Relaxed structures: P42/nmc ZrO2(001) on P2/c ZnWO4(110)

6 cells of ZrO2(001) on 2 of ZnWO4(110), with [110] along [001]; the film is strained by −3.3% and −3.8% in the plane and +1.9% along its normal. The learned potential PET-MAD placed the film on the substrate, for up to three pairs of terminations. DFT then relaxed up to 6 Å on each side of the interface, with the rest of the substrate held and the rest of the film rigid, and the same atoms of each slab alone.

The interface (164 O, 20 W, 20 Zn and 42 Zr atoms), relaxed in r2SCAN+rVV10:
246
Lattice="4.9083 0 0 -0.0782 14.7087 0 0 0 51.2" pbc="T T F"
O 3.623 1.726 6.889
O 3.584 9.08 6.889
O 4.231 4.654 7.121
O 4.191 12.009 7.121
W 3.602 3.131 7.893
W 3.563 10.486 7.893
Zn 4.062 6.286 7.989
Zn 4.023 13.64 7.989
O 1.924 3.531 8.288
O 1.885 10.886 8.288
O 0.621 0.104 8.401
O 0.582 7.458 8.401
O 4.44 2.743 9.462
O 2.832 6.388 9.502
O 4.401 10.097 9.462
O 2.793 13.742 9.502
W 1.319 0.027 10.028
W 1.28 7.381 10.028
Zn 1.225 3.642 10.107
Zn 1.186 10.996 10.107
O 2.056 1.621 10.29
O 0.33 5.458 10.258
O 2.017 8.975 10.29
O 0.291 12.812 10.258
O 4.673 0.314 11.099
O 4.634 7.668 11.099
O 2.959 4.178 11.157
O 2.92 11.532 11.157
Zn 3.753 2.11 11.328
Zn 3.714 9.464 11.328
W 3.726 5.77 11.386
W 3.686 13.124 11.386
O 2.172 6.737 11.859
O 2.133 14.091 11.859
O 0.536 3.071 12.037
O 0.497 10.425 12.037
O 4.481 5.665 12.999
O 4.442 13.02 12.999
O 2.838 1.991 13.152
O 2.799 9.345 13.152
W 1.286 2.974 13.657
Zn 1.266 6.631 13.674
W 1.247 10.329 13.657
Zn 1.227 13.985 13.674
O 0.383 1.063 13.912
O 2.027 4.592 13.879
O 0.344 8.418 13.912
O 1.988 11.946 13.879
O 4.642 3.277 14.721
O 4.603 10.631 14.721
O 2.96 7.103 14.754
O 2.921 14.457 14.754
W 3.74 1.366 14.975
Zn 3.72 5.064 14.958
W 3.701 8.72 14.975
Zn 3.681 12.418 14.958
O 2.188 2.349 15.481
O 2.149 9.703 15.481
O 0.505 6.029 15.633
O 0.466 13.383 15.633
O 4.481 1.265 16.605
O 4.442 8.619 16.605
O 2.799 4.945 16.757
O 2.759 12.299 16.757
Zn 1.266 2.23 17.279
W 1.247 5.928 17.262
Zn 1.227 9.585 17.279
W 1.208 13.282 17.262
O 2.027 0.191 17.484
O 0.344 4.017 17.517
O 1.988 7.546 17.484
O 0.305 11.372 17.517
O 4.603 6.23 18.326
O 4.564 13.585 18.326
O 2.96 2.702 18.359
O 2.921 10.056 18.359
Zn 3.72 0.663 18.563
W 3.701 4.32 18.58
Zn 3.681 8.018 18.563
W 3.662 11.674 18.58
O 2.149 5.303 19.086
O 2.11 12.657 19.086
O 0.505 1.629 19.238
O 0.466 8.983 19.238
O 4.454 4.231 20.208
O 4.39 11.582 20.213
O 2.755 7.905 20.339
O 2.786 0.533 20.378
W 1.234 1.53 20.875
Zn 1.256 5.199 20.903
W 1.214 8.86 20.852
Zn 1.179 12.509 20.885
O 1.988 3.127 21.087
O 0.328 6.976 21.103
O 1.919 10.505 21.11
O 0.238 14.278 21.118
O 4.602 1.824 21.916
O 4.566 9.18 21.914
O 2.935 5.649 21.977
O 2.809 12.977 22.026
Zn 3.777 3.64 22.14
W 3.693 7.279 22.211
Zn 3.587 10.933 22.154
W 3.607 14.583 22.173
O 2.111 0.846 22.73
O 2.157 8.297 22.695
O 0.526 4.583 22.951
O 0.274 11.811 22.973
O 4.493 7.166 23.747
O 4.329 14.594 23.777
O 2.873 3.435 23.879
O 2.714 10.923 24.058
Zn 1.341 0.24 24.416
W 1.604 4.565 24.387
Zn 1.266 8.025 24.462
W 1.083 11.364 24.504
O 2.125 6.236 24.664
O 0.214 9.694 24.835
O 1.283 13.1 25.202
O 0.512 3.956 25.733
O 1.141 1.232 26.102
O 2.705 8.739 26.118
O 2.873 4.32 26.345
O 3.477 13.719 26.258
O 0.228 6.926 26.467
O 0.951 11.148 26.505
Zr 4.302 9.755 26.902
Zr 4.611 0.275 27.222
Zr 1.901 2.816 27.263
Zr 4.388 5.206 27.271
Zr 2.132 12.636 27.281
Zr 1.826 7.6 27.488
O 3.457 1.7 27.931
O 3.579 11.318 27.922
O 0.819 13.806 28.314
O 0.664 3.987 28.383
O 3.11 6.348 28.405
O 0.602 8.991 28.36
O 3.085 8.829 28.838
O 0.948 1.549 28.895
O 3.114 3.894 28.93
O 3.261 13.815 28.9
O 0.686 6.408 28.991
O 1.192 11.556 29.064
Zr 4.448 12.409 29.793
Zr 4.419 2.666 29.863
Zr 1.935 0.126 30.027
Zr 1.904 5.096 30.011
Zr 4.285 7.588 29.956
Zr 1.88 9.984 30.027
O 3.238 1.419 30.917
O 3.282 11.204 30.924
O 0.671 3.838 31.042
O 0.641 8.739 31.041
O 0.584 13.63 31.036
O 3.137 6.349 31.056
O 3.092 8.797 31.538
O 0.782 1.352 31.555
O 3.121 3.889 31.553
O 0.694 6.296 31.576
O 0.778 11.133 31.588
O 3.032 13.711 31.565
Zr 4.393 0.192 32.621
Zr 1.926 2.644 32.621
Zr 4.367 5.095 32.621
Zr 1.9 7.546 32.621
Zr 4.341 9.998 32.621
Zr 1.874 12.449 32.621
O 3.161 1.419 33.692
O 0.694 3.871 33.692
O 3.135 6.322 33.692
O 0.668 8.774 33.692
O 3.109 11.225 33.692
O 0.642 13.677 33.692
O 0.707 1.42 34.197
O 3.148 3.872 34.197
O 0.681 6.323 34.197
O 3.122 8.774 34.197
O 0.655 11.226 34.197
O 3.096 13.677 34.197
Zr 1.938 0.193 35.267
Zr 4.379 2.644 35.267
Zr 1.912 5.095 35.267
Zr 4.353 7.547 35.267
Zr 1.886 9.998 35.267
Zr 4.327 12.45 35.267
O 3.16 1.418 36.344
O 0.693 3.869 36.344
O 3.134 6.321 36.344
O 0.667 8.772 36.344
O 3.108 11.224 36.344
O 0.641 13.675 36.344
O 0.705 1.418 36.843
O 3.147 3.87 36.843
O 0.679 6.321 36.843
O 3.12 8.773 36.843
O 0.653 11.224 36.843
O 3.095 13.676 36.843
Zr 4.393 0.192 37.919
Zr 1.926 2.644 37.919
Zr 4.367 5.095 37.919
Zr 1.9 7.546 37.919
Zr 4.341 9.998 37.919
Zr 1.874 12.449 37.919
O 3.164 1.423 38.966
O 0.697 3.875 38.966
O 3.138 6.326 38.966
O 0.671 8.778 38.966
O 3.112 11.229 38.966
O 0.645 13.681 38.966
O 0.71 1.423 39.537
O 3.151 3.874 39.537
O 0.684 6.325 39.537
O 3.125 8.777 39.537
O 0.658 11.228 39.537
O 3.099 13.68 39.537
Zr 1.937 0.192 40.58
Zr 4.378 2.643 40.58
Zr 1.911 5.095 40.58
Zr 4.352 7.546 40.58
Zr 1.885 9.998 40.58
Zr 4.326 12.449 40.58
O 3.168 1.409 41.606
O 0.701 3.86 41.606
O 3.142 6.312 41.606
O 0.675 8.763 41.606
O 3.116 11.215 41.606
O 0.649 13.666 41.606
O 0.715 1.409 42.281
O 3.156 3.86 42.281
O 0.689 6.311 42.281
O 3.13 8.763 42.281
O 0.663 11.214 42.281
O 3.104 13.666 42.281
Zr 4.402 0.183 43.282
Zr 1.934 2.635 43.282
Zr 4.375 5.086 43.282
Zr 1.908 7.538 43.282
Zr 4.349 9.989 43.282
Zr 1.882 12.441 43.282
O 3.17 1.412 44.281
O 0.703 3.863 44.281
O 3.144 6.315 44.281
O 0.677 8.766 44.281
O 3.118 11.218 44.281
O 0.651 13.669 44.281

The strained slab of P42/nmc ZrO2(001) alone (84 O and 42 Zr atoms), relaxed in r2SCAN+rVV10:
126
Lattice="4.9083 0 0 -0.0782 14.7087 0 0 0 32" pbc="T T F"
O 0.714 1.436 6.991
O 3.155 3.887 6.991
O 0.687 6.339 6.991
O 3.129 8.79 6.991
O 0.661 11.242 6.991
O 3.102 13.693 6.991
Zr 4.402 0.209 7.99
Zr 1.935 2.66 7.99
Zr 4.376 5.112 7.99
Zr 1.909 7.563 7.99
Zr 4.35 10.015 7.99
Zr 1.883 12.466 7.99
O 3.17 1.435 8.983
O 0.702 3.887 8.983
O 3.143 6.338 8.983
O 0.676 8.79 8.983
O 3.117 11.241 8.983
O 0.65 13.693 8.983
O 0.715 1.435 9.664
O 3.157 3.887 9.664
O 0.689 6.338 9.664
O 3.131 8.79 9.664
O 0.663 11.241 9.664
O 3.104 13.693 9.664
Zr 1.946 0.207 10.684
Zr 4.388 2.659 10.684
Zr 1.92 5.11 10.684
Zr 4.362 7.561 10.684
Zr 1.894 10.013 10.684
Zr 4.335 12.464 10.684
O 3.167 1.433 11.735
O 0.7 3.884 11.735
O 3.141 6.336 11.735
O 0.674 8.787 11.735
O 3.115 11.239 11.735
O 0.648 13.69 11.735
O 0.713 1.433 12.295
O 3.154 3.884 12.295
O 0.687 6.336 12.295
O 3.128 8.787 12.295
O 0.661 11.239 12.295
O 3.102 13.69 12.295
Zr 4.4 0.208 13.354
Zr 1.932 2.659 13.354
Zr 4.374 5.111 13.354
Zr 1.906 7.562 13.354
Zr 4.348 10.013 13.354
Zr 1.88 12.465 13.354
O 3.168 1.435 14.424
O 0.7 3.886 14.424
O 3.142 6.338 14.424
O 0.674 8.789 14.424
O 3.115 11.241 14.424
O 0.648 13.692 14.424
O 0.714 1.436 14.929
O 3.155 3.887 14.929
O 0.688 6.338 14.929
O 3.129 8.79 14.929
O 0.662 11.241 14.929
O 3.103 13.693 14.929
Zr 1.945 0.208 15.999
Zr 4.386 2.659 15.999
Zr 1.919 5.111 15.999
Zr 4.36 7.562 15.999
Zr 1.893 10.014 15.999
Zr 4.334 12.465 15.999
O 3.167 1.433 17.077
O 0.699 3.885 17.077
O 3.14 6.336 17.077
O 0.673 8.788 17.077
O 3.115 11.239 17.077
O 0.647 13.691 17.077
O 0.712 1.434 17.575
O 3.153 3.885 17.575
O 0.686 6.337 17.575
O 3.127 8.788 17.575
O 0.66 11.24 17.575
O 3.101 13.691 17.575
Zr 4.4 0.208 18.651
Zr 1.932 2.659 18.651
Zr 4.374 5.111 18.651
Zr 1.906 7.562 18.651
Zr 4.348 10.013 18.651
Zr 1.88 12.465 18.651
O 3.171 1.439 19.698
O 0.704 3.89 19.698
O 3.145 6.342 19.698
O 0.678 8.793 19.698
O 3.119 11.245 19.698
O 0.652 13.696 19.698
O 0.717 1.438 20.27
O 3.158 3.89 20.27
O 0.691 6.341 20.27
O 3.132 8.792 20.27
O 0.665 11.244 20.27
O 3.106 13.695 20.27
Zr 1.943 0.207 21.312
Zr 4.385 2.659 21.312
Zr 1.917 5.11 21.312
Zr 4.358 7.562 21.312
Zr 1.891 10.013 21.312
Zr 4.332 12.465 21.312
O 3.175 1.424 22.338
O 0.708 3.876 22.338
O 3.149 6.327 22.338
O 0.682 8.779 22.338
O 3.123 11.23 22.338
O 0.655 13.682 22.338
O 0.722 1.424 23.013
O 3.163 3.876 23.013
O 0.696 6.327 23.013
O 3.137 8.778 23.013
O 0.669 11.23 23.013
O 3.111 13.681 23.013
Zr 4.408 0.199 24.014
Zr 1.941 2.65 24.014
Zr 4.382 5.102 24.014
Zr 1.915 7.553 24.014
Zr 4.356 10.005 24.014
Zr 1.889 12.456 24.014
O 3.177 1.427 25.014
O 0.709 3.879 25.014
O 3.151 6.33 25.014
O 0.683 8.782 25.014
O 3.124 11.233 25.014
O 0.657 13.684 25.014

The interface (164 O, 20 W, 20 Zn and 42 Zr atoms), relaxed in r2SCAN+rVV10:
246
Lattice="4.9083 0 0 -0.0782 14.7087 0 0 0 51.2" pbc="T T F"
O 0.732 0.321 6.859
O 0.693 7.675 6.859
O 2.896 6.488 8.088
O 2.857 13.842 8.088
W 1.414 0.09 8.389
W 1.375 7.445 8.389
O 2.092 1.824 8.74
O 2.053 9.178 8.74
O 0.524 5.501 8.775
O 0.485 12.855 8.775
Zn 1.428 3.778 8.968
Zn 1.389 11.132 8.968
O 4.75 0.366 9.572
O 3.229 4.178 9.577
O 4.711 7.72 9.572
O 3.19 11.533 9.577
Zn 3.701 2.008 9.946
W 3.821 5.893 9.86
Zn 3.662 9.362 9.946
W 3.782 13.248 9.86
O 2.308 6.775 10.479
O 2.269 14.13 10.479
O 0.533 3.026 10.595
O 0.494 10.38 10.595
O 4.551 5.697 11.504
O 4.512 13.051 11.504
O 2.831 1.99 11.721
O 2.792 9.345 11.721
W 1.282 2.971 12.239
Zn 1.294 6.643 12.179
W 1.243 10.326 12.239
Zn 1.255 13.997 12.179
O 2.044 4.571 12.427
O 2.005 11.925 12.427
O 0.377 1.061 12.48
O 0.338 8.416 12.48
O 4.642 3.277 13.278
O 2.96 7.103 13.311
O 4.603 10.631 13.278
O 2.921 14.457 13.311
W 3.74 1.366 13.532
Zn 3.72 5.064 13.516
W 3.701 8.72 13.532
Zn 3.681 12.418 13.516
O 2.188 2.349 14.038
O 2.149 9.703 14.038
O 0.505 6.029 14.19
O 0.466 13.383 14.19
O 4.481 1.265 15.162
O 4.442 8.619 15.162
O 2.799 4.945 15.314
O 2.759 12.299 15.314
Zn 1.266 2.23 15.837
W 1.247 5.928 15.82
Zn 1.227 9.585 15.837
W 1.208 13.282 15.82
O 2.027 0.191 16.041
O 1.988 7.546 16.041
O 0.344 4.017 16.074
O 0.305 11.372 16.074
O 2.96 2.702 16.916
O 4.603 6.23 16.884
O 2.921 10.056 16.916
O 4.564 13.585 16.884
Zn 3.72 0.663 17.121
W 3.701 4.32 17.138
Zn 3.681 8.018 17.121
W 3.662 11.674 17.138
O 2.149 5.303 17.643
O 2.11 12.657 17.643
O 0.505 1.629 17.796
O 0.466 8.983 17.796
O 4.442 4.219 18.767
O 4.403 11.573 18.767
O 2.798 0.544 18.92
O 2.759 7.899 18.92
W 1.247 1.528 19.425
Zn 1.227 5.184 19.442
W 1.208 8.882 19.425
Zn 1.188 12.538 19.442
O 1.988 3.145 19.647
O 1.949 10.499 19.647
O 0.305 6.971 19.68
O 0.266 14.325 19.68
O 4.613 1.829 20.5
O 2.929 5.646 20.531
O 4.571 9.181 20.501
O 2.866 13.03 20.543
W 3.663 7.255 20.739
Zn 3.629 10.992 20.697
Zn 3.689 3.59 20.775
W 3.639 14.632 20.768
O 2.159 0.912 21.232
O 2.11 8.258 21.215
O 0.51 4.584 21.387
O 0.367 11.947 21.41
O 4.321 7.166 22.412
O 4.336 14.575 22.413
O 2.755 3.385 22.542
O 2.589 10.938 22.469
Zn 1.101 8.062 22.891
Zn 1.284 0.921 22.986
W 1.24 4.399 23.022
W 1.016 12.006 23.093
O 0.33 2.569 23.325
O 1.83 6.122 23.297
O 0.097 9.853 23.281
O 1.768 13.606 23.305
O 2.646 8.605 23.984
O 4.358 12.218 24.035
O 4.571 4.728 24.056
W 3.396 10.188 24.092
O 2.925 1.24 24.286
Zn 3.467 6.338 24.481
Zn 3.449 13.979 24.54
W 3.704 2.898 24.604
O 1.794 11.217 24.707
O 2.345 4.132 24.805
O 0.227 2.741 25.801
O 3.703 10.26 25.899
O 0.279 0.027 26.064
O 3.293 7.243 26.2
O 2.7 13.108 26.201
O 2.953 2.612 26.509
O 0.441 5.349 26.509
O 1.053 9.292 26.566
Zr 1.845 11.107 26.911
Zr 1.582 1.266 27.058
Zr 1.832 6.385 27.382
Zr 4.228 8.783 27.445
Zr 4.443 3.86 27.542
Zr 4.112 13.657 27.477
O 0.393 12.076 27.89
O 2.939 0.382 28.359
O 0.826 2.493 28.435
O 3.001 5.12 28.351
O 2.879 10.102 28.387
O 0.544 7.436 28.492
O 3.033 7.614 28.945
O 2.965 12.546 28.941
O 0.421 14.701 28.907
O 3.361 2.853 29.137
O 0.536 4.963 29.095
O 0.32 9.793 29.101
Zr 4.364 1.425 30.013
Zr 4.289 6.363 30.034
Zr 1.776 8.808 30.034
Zr 4.166 11.221 29.962
Zr 1.911 3.857 30.08
Zr 1.831 13.757 30.066
O 0.543 12.465 30.931
O 3.138 0.231 31.11
O 0.669 2.618 31.122
O 3.078 5.128 31.12
O 0.593 7.561 31.137
O 2.986 10.049 31.106
O 0.687 0.172 31.615
O 0.631 5.102 31.65
O 3.048 7.584 31.605
O 2.994 12.51 31.623
O 3.104 2.649 31.656
O 0.55 10.055 31.654
Zr 1.863 1.441 32.698
Zr 4.304 3.892 32.698
Zr 1.837 6.343 32.698
Zr 4.278 8.795 32.698
Zr 1.811 11.246 32.698
Zr 4.252 13.698 32.698
O 3.098 0.216 33.769
O 0.631 2.668 33.769
O 3.072 5.119 33.769
O 0.605 7.571 33.769
O 3.046 10.022 33.769
O 0.579 12.474 33.769
O 0.645 0.217 34.273
O 3.086 2.669 34.273
O 0.619 5.12 34.273
O 3.06 7.572 34.273
O 0.592 10.023 34.273
O 3.034 12.474 34.273
Zr 4.317 1.441 35.343
Zr 1.85 3.892 35.343
Zr 4.291 6.344 35.343
Zr 1.824 8.795 35.343
Zr 4.265 11.247 35.343
Zr 1.798 13.698 35.343
O 3.097 0.215 36.421
O 0.63 2.666 36.421
O 3.071 5.118 36.421
O 0.604 7.569 36.421
O 3.045 10.021 36.421
O 0.578 12.472 36.421
O 0.643 0.215 36.919
O 3.084 2.667 36.919
O 0.617 5.118 36.919
O 3.058 7.57 36.919
O 0.591 10.021 36.919
O 3.032 12.473 36.919
Zr 1.863 1.441 37.996
Zr 4.304 3.892 37.996
Zr 1.837 6.343 37.996
Zr 4.278 8.795 37.996
Zr 1.811 11.246 37.996
Zr 4.252 13.698 37.996
O 3.102 0.221 39.043
O 0.635 2.672 39.043
O 3.076 5.123 39.043
O 0.609 7.575 39.043
O 3.05 10.026 39.043
O 0.583 12.478 39.043
O 0.647 0.22 39.614
O 3.089 2.671 39.614
O 0.622 5.122 39.614
O 3.063 7.574 39.614
O 0.595 10.025 39.614
O 3.037 12.477 39.614
Zr 4.315 1.44 40.657
Zr 1.848 3.892 40.657
Zr 4.289 6.343 40.657
Zr 1.822 8.795 40.657
Zr 4.263 11.246 40.657
Zr 1.796 13.698 40.657
O 3.106 0.206 41.682
O 0.638 2.657 41.682
O 3.079 5.109 41.682
O 0.612 7.56 41.682
O 3.053 10.012 41.682
O 0.586 12.463 41.682
O 0.652 0.206 42.358
O 3.093 2.657 42.358
O 0.626 5.109 42.358
O 3.067 7.56 42.358
O 0.6 10.011 42.358
O 3.041 12.463 42.358
Zr 1.872 1.432 43.359
Zr 4.313 3.883 43.359
Zr 1.846 6.335 43.359
Zr 4.287 8.786 43.359
Zr 1.82 11.238 43.359
Zr 4.261 13.689 43.359
O 3.107 0.209 44.358
O 0.64 2.66 44.358
O 3.081 5.112 44.358
O 0.614 7.563 44.358
O 3.055 10.015 44.358
O 0.588 12.466 44.358
